Relaxed structures: Fm-3m ScN(100) on P21/m Zn3Mo2O9(10-2)

10 cells of ScN(100) on 1 of Zn3Mo2O9(10-2), with [01-3] along [010]; the film is strained by −0.4% and −3.2% in the plane and +1.1% along its normal. The learned potential PET-MAD placed the film on the substrate, for up to three pairs of terminations. DFT then relaxed up to 6 Å on each side of the interface, with the rest of the substrate held and the rest of the film rigid, and the same atoms of each slab alone.

The interface (20 Mo, 100 N, 90 O, 100 Sc and 30 Zn atoms), relaxed in r2SCAN+rVV10:
340
Lattice="7.0909 0 0 0 13.7823 0 0 0 56" pbc="T T F"
O 1.777 5.531 7.111
O 0.218 9.21 7.158
O 3.32 9.203 7.161
Zn 5.314 9.259 7.595
Mo 1.769 9.637 7.955
O 1.773 11.38 8.165
O 5.312 10.93 8.543
Mo 1.773 4.695 8.574
O 0.215 3.723 8.683
O 3.33 3.72 8.692
O 5.321 7.656 8.682
O 1.771 0.929 8.795
Zn 5.32 3.902 9.146
Zn 0.089 1.559 9.273
Zn 3.451 1.567 9.274
Zn 1.773 12.884 9.377
O 5.318 2.025 9.606
O 1.767 8.939 9.573
O 3.891 13.198 9.593
O 6.745 13.189 9.59
O 1.77 5.912 9.848
Mo 5.315 12.167 9.793
O 5.317 5.36 10.364
Mo 5.319 7.129 10.351
Zn 1.772 7.539 10.915
O 1.774 11.95 11.143
O 3.887 7.732 11.199
O 6.75 7.731 11.202
O 0.32 1.89 11.357
O 3.226 1.894 11.358
O 5.315 11.388 11.371
Zn 5.317 2.002 11.585
Mo 1.772 2.423 12.234
O 1.769 4.172 12.286
Mo 1.773 11.228 12.734
O 5.318 0.515 12.819
O 5.318 3.554 12.762
O 1.773 7.424 12.889
O 0.341 10.195 12.956
O 3.205 10.195 12.956
Zn 5.318 10.486 13.094
Zn 0 8.042 13.338
Zn 3.545 8.042 13.338
Zn 1.773 5.599 13.583
O 3.886 5.89 13.721
O 6.75 5.89 13.721
O 5.318 8.661 13.788
O 1.773 1.787 13.858
Mo 5.318 4.857 13.942
O 1.773 12.531 13.915
O 5.318 11.921 14.418
Mo 5.318 13.684 14.465
Zn 1.773 0.28 15.1
O 1.773 4.674 15.289
O 3.886 0.472 15.353
O 6.751 0.472 15.353
O 5.318 4.136 15.544
O 0.34 8.337 15.48
O 3.205 8.337 15.48
Zn 5.318 8.53 15.734
Mo 1.773 8.908 16.368
O 1.773 10.671 16.415
Mo 1.773 3.953 16.891
O 5.318 10.061 16.918
O 1.773 0.149 17.045
O 5.318 7.023 16.975
O 0.341 2.92 17.112
O 3.205 2.92 17.112
Zn 5.318 3.211 17.25
Zn 0 0.767 17.495
Zn 3.545 0.767 17.495
Zn 1.773 12.107 17.739
O 5.318 1.386 17.945
O 3.886 12.397 17.878
O 6.75 12.397 17.878
O 1.773 8.295 18.014
O 1.773 5.256 18.072
Mo 5.318 11.364 18.099
O 5.318 4.646 18.574
Mo 5.318 6.409 18.622
Zn 1.773 6.787 19.256
O 1.773 11.181 19.445
O 3.886 6.98 19.509
O 6.751 6.98 19.509
O 0.34 1.062 19.637
O 3.205 1.062 19.637
O 5.318 10.643 19.7
Zn 5.318 1.255 19.89
Mo 1.773 1.633 20.524
O 1.773 3.396 20.571
Mo 1.773 10.46 21.047
O 5.318 2.786 21.074
O 5.318 13.53 21.131
O 1.773 6.656 21.201
O 0.341 9.427 21.268
O 3.205 9.427 21.268
Zn 5.318 9.718 21.406
Zn 0 7.275 21.651
Zn 3.545 7.275 21.651
Zn 1.773 4.832 21.895
O 3.886 5.122 22.034
O 6.75 5.122 22.034
O 5.318 7.894 22.101
O 1.773 1.02 22.17
O 1.733 11.794 22.187
Mo 5.331 4.08 22.256
O 5.523 11.234 22.537
Mo 5.37 12.96 22.785
O 6.783 0.063 23.546
Zn 1.806 13.284 23.474
O 3.843 13.344 23.612
O 5.408 3.128 23.729
O 2.958 7.635 23.716
O 1.711 4.052 23.774
Zn 5.213 7.616 24.062
O 0.182 7.963 24.091
O 5.562 5.731 24.538
O 1.77 10.317 24.508
Mo 1.742 8.566 24.62
O 4.638 9.427 24.669
O 5.89 11.945 24.912
O 3.268 1.972 25.117
Mo 2.274 3.434 25.319
Zn 5.224 2.221 25.366
O 1.549 13.073 25.568
Zn 6.83 13.648 25.579
Mo 5.185 10.628 25.794
O 5.246 0.581 26.321
O 1.048 2.707 26.307
O 3.238 4.681 26.267
Mo 6.019 5.518 26.271
Zn 3.301 13.701 26.303
O 5.859 3.719 26.395
O 0.661 5.882 26.375
O 2.114 8.32 26.367
Zn 1.607 11.192 26.362
O 3.692 11.521 26.435
O 4.945 7.139 26.465
O 6.703 10.019 26.519
Zn 3.037 6.614 26.635
Sc 6.56 3.284 28.445
N 5.824 5.439 28.389
N 1.587 10.939 28.425
N 2.993 13.709 28.422
Sc 5.152 0.602 28.485
Sc 5.155 7.538 28.536
Sc 2.243 8.838 28.549
Sc 2.239 1.979 28.598
Sc 3.63 4.62 28.594
Sc 0.871 6.091 28.62
N 2.961 6.748 28.628
N 4.431 9.557 28.583
Sc 6.555 10.214 28.624
Sc 3.748 11.603 28.578
N 5.858 12.287 28.62
Sc 0.844 13.019 28.64
N 0.15 1.257 28.667
N 4.376 2.637 28.659
N 1.563 4.026 28.733
N 0.165 8.147 28.736
N 5.106 0.571 30.85
Sc 0.137 1.284 30.834
N 2.271 1.938 30.831
Sc 4.418 2.64 30.812
N 6.516 3.347 30.831
Sc 1.542 4.02 30.847
N 3.712 4.72 30.827
Sc 3.004 6.777 30.829
N 5.099 7.464 30.835
Sc 0.153 8.157 30.846
N 2.293 8.866 30.81
Sc 4.404 9.537 30.831
N 3.691 11.615 30.813
Sc 5.822 12.303 30.829
N 0.881 12.976 30.793
Sc 3.01 13.687 30.844
Sc 5.813 5.397 30.852
N 0.837 6.082 30.852
N 6.551 10.238 30.863
Sc 1.582 10.918 30.864
Sc 5.116 0.584 33.095
N 0.148 1.265 33.104
Sc 2.279 1.962 33.096
N 4.401 2.648 33.117
Sc 6.524 3.335 33.102
N 1.57 4.022 33.12
Sc 3.689 4.707 33.097
N 5.818 5.404 33.086
Sc 0.859 6.093 33.101
N 2.981 6.785 33.097
Sc 5.114 7.471 33.1
N 0.153 8.161 33.125
Sc 2.278 8.843 33.103
N 4.406 9.542 33.096
Sc 6.53 10.228 33.097
N 1.576 10.921 33.08
Sc 3.702 11.608 33.104
N 5.827 12.297 33.105
Sc 0.859 12.991 33.106
N 2.983 13.67 33.084
N 5.112 0.58 35.362
Sc 0.149 1.269 35.362
N 2.276 1.959 35.362
Sc 4.403 2.648 35.362
N 6.531 3.337 35.362
Sc 1.567 4.026 35.362
N 3.694 4.715 35.362
Sc 5.821 5.404 35.362
N 0.858 6.093 35.362
Sc 2.985 6.782 35.362
N 5.112 7.471 35.362
Sc 0.149 8.161 35.362
N 2.276 8.85 35.362
Sc 4.403 9.539 35.362
N 6.531 10.228 35.362
Sc 1.567 10.917 35.362
N 3.694 11.606 35.362
Sc 5.821 12.295 35.362
N 0.858 12.984 35.362
Sc 2.985 13.674 35.362
Sc 5.112 0.58 37.638
N 0.149 1.269 37.638
Sc 2.276 1.959 37.638
N 4.403 2.648 37.638
Sc 6.531 3.337 37.638
N 1.567 4.026 37.638
Sc 3.694 4.715 37.638
N 5.821 5.404 37.638
Sc 0.858 6.093 37.638
N 2.985 6.782 37.638
Sc 5.112 7.471 37.638
N 0.149 8.161 37.638
Sc 2.276 8.85 37.638
N 4.403 9.539 37.638
Sc 6.531 10.228 37.638
N 1.567 10.917 37.638
Sc 3.694 11.606 37.638
N 5.821 12.295 37.638
Sc 0.858 12.984 37.638
N 2.985 13.674 37.638
N 5.112 0.58 39.914
Sc 0.149 1.269 39.914
N 2.276 1.959 39.914
Sc 4.403 2.648 39.914
N 6.531 3.337 39.914
Sc 1.567 4.026 39.914
N 3.694 4.715 39.914
Sc 5.821 5.404 39.914
N 0.858 6.093 39.914
Sc 2.985 6.782 39.914
N 5.112 7.471 39.914
Sc 0.149 8.161 39.914
N 2.276 8.85 39.914
Sc 4.403 9.539 39.914
N 6.531 10.228 39.914
Sc 1.567 10.917 39.914
N 3.694 11.606 39.914
Sc 5.821 12.295 39.914
N 0.858 12.984 39.914
Sc 2.985 13.674 39.914
Sc 5.112 0.58 42.19
N 0.149 1.269 42.19
Sc 2.276 1.959 42.19
N 4.403 2.648 42.19
Sc 6.531 3.337 42.19
N 1.567 4.026 42.19
Sc 3.694 4.715 42.19
N 5.821 5.404 42.19
Sc 0.858 6.093 42.19
N 2.985 6.782 42.19
Sc 5.112 7.471 42.19
N 0.149 8.161 42.19
Sc 2.276 8.85 42.19
N 4.403 9.539 42.19
Sc 6.531 10.228 42.19
N 1.567 10.917 42.19
Sc 3.694 11.606 42.19
N 5.821 12.295 42.19
Sc 0.858 12.984 42.19
N 2.985 13.674 42.19
N 5.112 0.58 44.465
Sc 0.149 1.269 44.465
N 2.276 1.959 44.465
Sc 4.403 2.648 44.465
N 6.531 3.337 44.465
Sc 1.567 4.026 44.465
N 3.694 4.715 44.465
Sc 5.821 5.404 44.465
N 0.858 6.093 44.465
Sc 2.985 6.782 44.465
N 5.112 7.471 44.465
Sc 0.149 8.161 44.465
N 2.276 8.85 44.465
Sc 4.403 9.539 44.465
N 6.531 10.228 44.465
Sc 1.567 10.917 44.465
N 3.694 11.606 44.465
Sc 5.821 12.295 44.465
N 0.858 12.984 44.465
Sc 2.985 13.674 44.465
Sc 5.115 0.581 46.699
N 0.147 1.27 46.715
Sc 2.279 1.959 46.699
N 4.402 2.648 46.715
Sc 6.534 3.338 46.699
N 1.565 4.026 46.715
Sc 3.697 4.716 46.699
N 5.82 5.405 46.715
Sc 0.861 6.094 46.699
N 2.984 6.783 46.715
Sc 5.115 7.472 46.699
N 0.147 8.161 46.715
Sc 2.279 8.851 46.699
N 4.402 9.539 46.715
Sc 6.534 10.229 46.699
N 1.565 10.918 46.715
Sc 3.697 11.607 46.699
N 5.82 12.296 46.715
Sc 0.861 12.985 46.699
N 2.984 13.674 46.715
N 5.113 0.581 48.92
Sc 0.149 1.269 48.897
N 2.277 1.96 48.92
Sc 4.404 2.647 48.897
N 6.532 3.338 48.92
Sc 1.567 4.026 48.897
N 3.695 4.716 48.92
Sc 5.822 5.404 48.897
N 0.859 6.094 48.92
Sc 2.986 6.782 48.897
N 5.113 7.473 48.92
Sc 0.149 8.16 48.897
N 2.277 8.851 48.92
Sc 4.404 9.538 48.897
N 6.532 10.229 48.92
Sc 1.567 10.917 48.897
N 3.695 11.607 48.92
Sc 5.822 12.295 48.897
N 0.859 12.985 48.92
Sc 2.986 13.673 48.897

The strained slab of Fm-3m ScN(100) alone (100 N and 100 Sc atoms), relaxed in r2SCAN+rVV10:
200
Lattice="7.0909 0 0 0 13.7823 0 0 0 33.6" pbc="T T F"
Sc 5.086 0.577 6.636
N 0.122 1.266 6.632
Sc 2.249 1.955 6.636
N 4.377 2.644 6.632
Sc 6.504 3.333 6.636
N 1.54 4.022 6.632
Sc 3.668 4.711 6.636
N 5.795 5.401 6.632
Sc 0.831 6.09 6.636
N 2.958 6.779 6.632
Sc 5.086 7.468 6.636
N 0.122 8.157 6.632
Sc 2.25 8.846 6.636
N 4.377 9.535 6.632
Sc 6.504 10.224 6.636
N 1.54 10.914 6.632
Sc 3.668 11.602 6.636
N 5.795 12.292 6.632
Sc 0.831 12.981 6.636
N 2.958 13.67 6.632
N 5.086 0.577 8.838
Sc 0.122 1.266 8.845
N 2.249 1.955 8.838
Sc 4.377 2.644 8.844
N 6.504 3.333 8.838
Sc 1.54 4.022 8.845
N 3.668 4.711 8.838
Sc 5.795 5.401 8.845
N 0.831 6.09 8.838
Sc 2.959 6.779 8.844
N 5.086 7.468 8.838
Sc 0.122 8.157 8.845
N 2.249 8.846 8.838
Sc 4.377 9.535 8.845
N 6.504 10.224 8.838
Sc 1.54 10.913 8.845
N 3.668 11.603 8.838
Sc 5.795 12.292 8.845
N 0.831 12.981 8.838
Sc 2.959 13.67 8.845
Sc 5.086 0.577 11.109
N 0.122 1.266 11.108
Sc 2.25 1.955 11.109
N 4.377 2.644 11.109
Sc 6.504 3.333 11.109
N 1.54 4.022 11.108
Sc 3.668 4.711 11.109
N 5.795 5.401 11.108
Sc 0.831 6.09 11.109
N 2.958 6.779 11.109
Sc 5.086 7.468 11.109
N 0.122 8.157 11.108
Sc 2.249 8.846 11.109
N 4.377 9.535 11.108
Sc 6.504 10.224 11.109
N 1.54 10.914 11.108
Sc 3.668 11.603 11.109
N 5.795 12.292 11.109
Sc 0.831 12.981 11.109
N 2.959 13.67 11.108
N 5.086 0.577 13.367
Sc 0.122 1.266 13.367
N 2.249 1.955 13.367
Sc 4.377 2.644 13.367
N 6.504 3.333 13.367
Sc 1.54 4.022 13.367
N 3.668 4.711 13.367
Sc 5.795 5.401 13.367
N 0.831 6.09 13.367
Sc 2.959 6.779 13.367
N 5.086 7.468 13.367
Sc 0.122 8.157 13.367
N 2.249 8.846 13.367
Sc 4.377 9.535 13.367
N 6.504 10.224 13.367
Sc 1.54 10.913 13.367
N 3.668 11.603 13.367
Sc 5.795 12.292 13.367
N 0.831 12.981 13.367
Sc 2.959 13.67 13.367
Sc 5.086 0.577 15.642
N 0.122 1.266 15.642
Sc 2.249 1.955 15.642
N 4.377 2.644 15.642
Sc 6.504 3.333 15.642
N 1.54 4.022 15.642
Sc 3.668 4.711 15.642
N 5.795 5.401 15.642
Sc 0.831 6.09 15.642
N 2.959 6.779 15.642
Sc 5.086 7.468 15.642
N 0.122 8.157 15.642
Sc 2.249 8.846 15.642
N 4.377 9.535 15.642
Sc 6.504 10.224 15.642
N 1.54 10.913 15.642
Sc 3.668 11.603 15.642
N 5.795 12.292 15.642
Sc 0.831 12.981 15.642
N 2.959 13.67 15.642
N 5.086 0.577 17.918
Sc 0.122 1.266 17.918
N 2.249 1.955 17.918
Sc 4.377 2.644 17.918
N 6.504 3.333 17.918
Sc 1.54 4.022 17.918
N 3.668 4.711 17.918
Sc 5.795 5.401 17.918
N 0.831 6.09 17.918
Sc 2.959 6.779 17.918
N 5.086 7.468 17.918
Sc 0.122 8.157 17.918
N 2.249 8.846 17.918
Sc 4.377 9.535 17.918
N 6.504 10.224 17.918
Sc 1.54 10.913 17.918
N 3.668 11.603 17.918
Sc 5.795 12.292 17.918
N 0.831 12.981 17.918
Sc 2.959 13.67 17.918
Sc 5.086 0.577 20.194
N 0.122 1.266 20.194
Sc 2.249 1.955 20.194
N 4.377 2.644 20.194
Sc 6.504 3.333 20.194
N 1.54 4.022 20.194
Sc 3.668 4.711 20.194
N 5.795 5.401 20.194
Sc 0.831 6.09 20.194
N 2.959 6.779 20.194
Sc 5.086 7.468 20.194
N 0.122 8.157 20.194
Sc 2.249 8.846 20.194
N 4.377 9.535 20.194
Sc 6.504 10.224 20.194
N 1.54 10.913 20.194
Sc 3.668 11.603 20.194
N 5.795 12.292 20.194
Sc 0.831 12.981 20.194
N 2.959 13.67 20.194
N 5.086 0.577 22.47
Sc 0.122 1.266 22.47
N 2.249 1.955 22.47
Sc 4.377 2.644 22.47
N 6.504 3.333 22.47
Sc 1.54 4.022 22.47
N 3.668 4.711 22.47
Sc 5.795 5.401 22.47
N 0.831 6.09 22.47
Sc 2.959 6.779 22.47
N 5.086 7.468 22.47
Sc 0.122 8.157 22.47
N 2.249 8.846 22.47
Sc 4.377 9.535 22.47
N 6.504 10.224 22.47
Sc 1.54 10.913 22.47
N 3.668 11.603 22.47
Sc 5.795 12.292 22.47
N 0.831 12.981 22.47
Sc 2.959 13.67 22.47
Sc 5.089 0.578 24.703
N 0.121 1.266 24.719
Sc 2.252 1.956 24.703
N 4.375 2.645 24.719
Sc 6.507 3.334 24.703
N 1.539 4.023 24.719
Sc 3.671 4.712 24.703
N 5.793 5.401 24.719
Sc 0.834 6.09 24.703
N 2.957 6.779 24.719
Sc 5.089 7.469 24.703
N 0.121 8.158 24.719
Sc 2.252 8.847 24.703
N 4.375 9.536 24.719
Sc 6.507 10.225 24.703
N 1.539 10.914 24.719
Sc 3.671 11.603 24.703
N 5.793 12.292 24.719
Sc 0.834 12.982 24.703
N 2.957 13.67 24.719
N 5.087 0.578 26.925
Sc 0.122 1.265 26.901
N 2.251 1.956 26.925
Sc 4.377 2.644 26.901
N 6.505 3.334 26.925
Sc 1.541 4.022 26.901
N 3.669 4.713 26.925
Sc 5.795 5.4 26.901
N 0.832 6.091 26.925
Sc 2.959 6.778 26.901
N 5.087 7.469 26.925
Sc 0.122 8.157 26.901
N 2.251 8.847 26.925
Sc 4.377 9.535 26.901
N 6.505 10.225 26.925
Sc 1.541 10.913 26.901
N 3.669 11.604 26.925
Sc 5.795 12.291 26.901
N 0.832 12.982 26.925
Sc 2.959 13.669 26.901
